Relaxed surfaces of HgS2O2 (P-1)

Miller indices refer to the conventional cell with roughly a = 11.4 Å, b = 7.7 Å, c = 5.2 Å, alpha = 89.0°, beta = 127.0°, gamma = 93.0°. A slab's termination, or an adsorbate's site, needn't be the most stable one. Unless it was free, the lattice is the bulk crystal's, which may come from another functional.

A (001) slab (12 Hg, 24 O and 24 S atoms), relaxed in r2SCAN+rVV10 with the first 20 atoms held:
60
Lattice="7.7244 0 0 -0.2871 11.4605 0 0 0 25.9474" pbc="T T F"
O 6.899 0.903 11.125
O 4.513 0.533 11.364
S 5.849 0.199 11.929
O 5.775 10.195 11.883
S 5.744 3.954 12.244
S 5.59 7.075 12.283
S 1.436 11.258 12.361
O 1.717 4.593 12.626
Hg -0.045 2.654 12.974
Hg 3.817 2.654 12.974
Hg -0.189 8.384 12.974
Hg 3.673 8.384 12.974
O 5.917 0.714 13.322
S 5.911 5.51 13.587
S 1.89 1.354 13.703
S 1.757 9.693 13.665
S 1.785 5.108 14.018
O 1.572 6.573 14.065
O 3.121 4.775 14.583
O 0.735 4.404 14.822
O 6.499 4.067 7.162
O 4.122 3.531 7.447
O 5.829 1.871 7.947
S 5.496 3.344 7.96
S 5.315 7.033 8.097
S 5.589 10.228 8.199
S 1.187 2.795 8.346
O 1.593 7.661 8.538
Hg 3.448 5.582 8.776
Hg 4.21 0.62 8.904
Hg 7.261 5.795 8.966
Hg -0.108 11.029 9.233
S 4.909 8.651 9.325
O 5.538 3.842 9.376
S 1.965 1.306 9.537
S 1.483 4.404 9.604
S 1.545 8.147 9.929
O 1.706 9.637 9.996
O 0.206 7.808 10.51
O 2.612 7.505 10.735
O 4.735 9.263 15.213
O 7.141 8.96 15.437
O 5.641 7.131 15.952
S 5.802 8.62 16.019
S 6.151 0.904 16.343
S 5.669 4.002 16.41
O 2.096 1.465 16.572
S 2.438 8.117 16.623
Hg 7.455 5.739 16.714
Hg 3.424 4.687 17.043
Hg 0.086 10.973 16.981
Hg 3.899 11.186 17.172
O 5.754 9.106 17.41
S 6.447 2.512 17.601
S 1.757 6.539 17.749
S 2.032 9.734 17.85
S 2.138 1.963 17.987
O 1.805 3.436 18.001
O 3.512 1.777 18.501
O 1.135 1.241 18.785

A (100) slab (16 Hg, 32 O and 32 S atoms), relaxed in r2SCAN+rVV10 with the first 44 atoms held:
80
Lattice="7.7244 0 0 -0.1967 10.18 0 0 0 32.4001" pbc="T T F"
Hg 0 0 11.635
Hg 3.862 0 11.635
Hg -0.098 5.09 11.635
Hg 3.764 5.09 11.635
O 5.964 1.964 12.418
O 5.865 7.054 12.418
S 1.946 0.24 13.095
S 1.848 5.33 13.095
O 4.415 3.464 13.537
O 4.316 8.554 13.537
S 1.625 2.226 13.554
S 5.75 2.812 13.614
S 1.527 7.316 13.554
S 5.652 7.902 13.614
O 6.801 3.878 13.688
O 6.702 8.968 13.688
O 5.819 2.014 14.865
O 5.72 7.104 14.865
S 1.792 2.097 15.605
S 1.693 7.187 15.605
Hg 3.719 3.464 16.2
Hg 7.581 3.464 16.2
Hg 3.62 8.554 16.2
Hg 7.482 8.554 16.2
S 5.646 4.83 16.795
S 5.547 9.92 16.795
O 1.619 4.913 17.535
O 1.52 10.003 17.535
O 0.636 3.049 18.712
O 0.538 8.139 18.712
S 1.687 4.115 18.787
S 5.812 4.701 18.846
S 1.589 9.205 18.787
S 5.714 9.791 18.846
O 3.023 3.463 18.863
O 2.924 8.553 18.863
S 5.59 1.597 19.305
S 5.491 6.687 19.305
O 1.474 4.963 19.982
O 1.375 10.053 19.982
Hg 3.673 1.837 20.765
Hg 7.536 1.837 20.765
Hg 3.575 6.927 20.765
Hg 7.437 6.927 20.765
S 4.99 0.031 7.175
S 6.525 5.064 7.202
Hg 0.813 4.155 7.879
Hg 2.78 9.299 7.857
O 2.399 2.942 8.45
O 1.236 8.058 8.512
S 5.899 9.292 8.628
S 5.409 4.162 8.657
O 2.089 0.87 9.686
O 1.726 5.975 9.681
S 2.139 2.342 9.843
S 1.644 7.441 9.861
S 5.836 0.452 10.199
S 5.66 5.532 10.203
O 2.96 8 10.234
O 0.845 2.86 10.329
O 3.26 2.727 10.712
O 0.598 7.781 10.84
O 6.741 4.236 21.561
O 4.079 9.29 21.688
O 6.493 9.157 22.071
S 1.699 1.385 22.201
O 4.379 4.017 22.167
S 1.679 6.485 22.197
S 5.695 4.576 22.539
S 5.2 9.675 22.557
O 5.447 0.967 22.714
O 5.613 6.042 22.719
S 1.93 7.855 23.743
S 1.439 2.725 23.772
O 6.103 3.959 23.889
O 4.94 9.075 23.951
Hg 4.559 2.718 24.543
Hg 6.525 7.862 24.521
S 2.545 1.806 25.225
S 0.814 6.953 25.198

A (100) slab (24 Hg, 48 O and 48 S atoms), relaxed in r2SCAN+rVV10 with the first 48 atoms held:
120
Lattice="7.7244 0 0 -0.1967 10.18 0 0 0 41.5302" pbc="T T F"
S 1.792 2.097 15.605
S 1.693 7.187 15.605
Hg 3.719 3.464 16.2
Hg 7.581 3.464 16.2
Hg 3.62 8.554 16.2
Hg 7.482 8.554 16.2
S 5.646 4.83 16.795
S 5.547 9.92 16.795
O 1.619 4.913 17.535
O 1.52 10.003 17.535
O 0.636 3.049 18.712
O 0.538 8.139 18.712
S 1.687 4.115 18.787
S 5.812 4.701 18.846
S 1.589 9.205 18.787
S 5.714 9.791 18.846
O 3.023 3.463 18.863
O 2.924 8.553 18.863
S 5.59 1.597 19.305
S 5.491 6.687 19.305
O 1.474 4.963 19.982
O 1.375 10.053 19.982
Hg 3.673 1.837 20.765
Hg 7.536 1.837 20.765
Hg 3.575 6.927 20.765
Hg 7.437 6.927 20.765
O 5.775 3.801 21.548
O 5.676 8.891 21.548
S 1.757 2.077 22.225
S 1.659 7.167 22.225
O 4.324 0.211 22.667
S 1.436 4.063 22.685
S 5.562 4.649 22.744
O 4.226 5.301 22.667
S 1.338 9.153 22.685
S 5.463 9.739 22.744
O 6.71 0.625 22.818
O 6.612 5.715 22.818
O 5.63 3.851 23.995
O 5.531 8.941 23.995
S 1.603 3.934 24.736
S 1.504 9.024 24.736
Hg 3.628 0.211 25.33
Hg 7.49 0.211 25.33
Hg 3.53 5.301 25.33
Hg 7.392 5.301 25.33
S 5.555 1.577 25.925
S 5.457 6.667 25.925
S 4.983 0.157 7.245
S 6.494 5.078 7.219
Hg 0.762 4.144 7.929
Hg 2.81 9.371 7.969
O 2.362 2.936 8.464
O 1.259 8.088 8.532
S 5.309 4.233 8.649
S 5.995 9.411 8.602
O 1.724 5.967 9.65
O 2.078 0.885 9.74
S 2.15 2.357 9.876
S 1.633 7.422 9.867
S 6.087 0.576 10.192
S 5.544 5.63 10.179
O 2.907 7.995 10.321
O 0.891 2.906 10.407
O 3.318 2.738 10.687
O 0.526 7.709 10.814
Hg -0.021 9.98 11.593
Hg 4.187 0.238 11.713
Hg 3.713 5.115 11.663
Hg 7.417 5.116 11.651
O 5.87 2.133 12.438
O 5.738 7.163 12.446
S 2.121 0.193 13.078
S 1.739 5.247 13.069
S 1.544 7.253 13.546
S 1.546 2.124 13.551
S 5.68 2.942 13.646
O 4.379 3.672 13.596
S 5.65 8.023 13.628
O 4.374 8.798 13.619
O 6.783 3.957 13.75
O 6.785 9.008 13.656
O 5.701 2.112 14.878
O 5.7 7.227 14.885
O 1.45 6.627 26.645
O 1.646 1.562 26.653
O 0.367 9.897 27.781
O 2.968 0.002 27.934
S 1.667 0.732 27.885
O 0.365 4.847 27.874
O 2.776 5.056 27.911
S 1.5 5.831 27.902
S 5.801 1.551 27.979
S 5.606 6.601 27.984
S 5.226 3.481 28.452
S 5.411 8.608 28.462
O 1.476 1.542 29.093
O 1.412 6.691 29.084
Hg 3.16 3.437 29.817
Hg 7.171 3.874 29.937
Hg 3.437 8.739 29.868
Hg 7.457 8.738 29.879
O 6.624 6.146 30.717
O 4.029 0.937 30.844
O 6.456 0.769 31.124
O 4.243 5.86 31.209
S 1.26 3.098 31.338
S 1.607 8.224 31.351
S 5.197 1.317 31.654
S 5.518 6.432 31.663
O 5.269 2.789 31.79
O 5.426 7.887 31.881
S 1.155 4.443 32.928
S 1.841 9.622 32.881
O 5.891 5.766 32.998
O 4.984 0.739 33.066
Hg 4.34 4.483 33.561
Hg 6.388 9.71 33.601
S 2.364 3.518 34.285
S 0.656 8.776 34.311
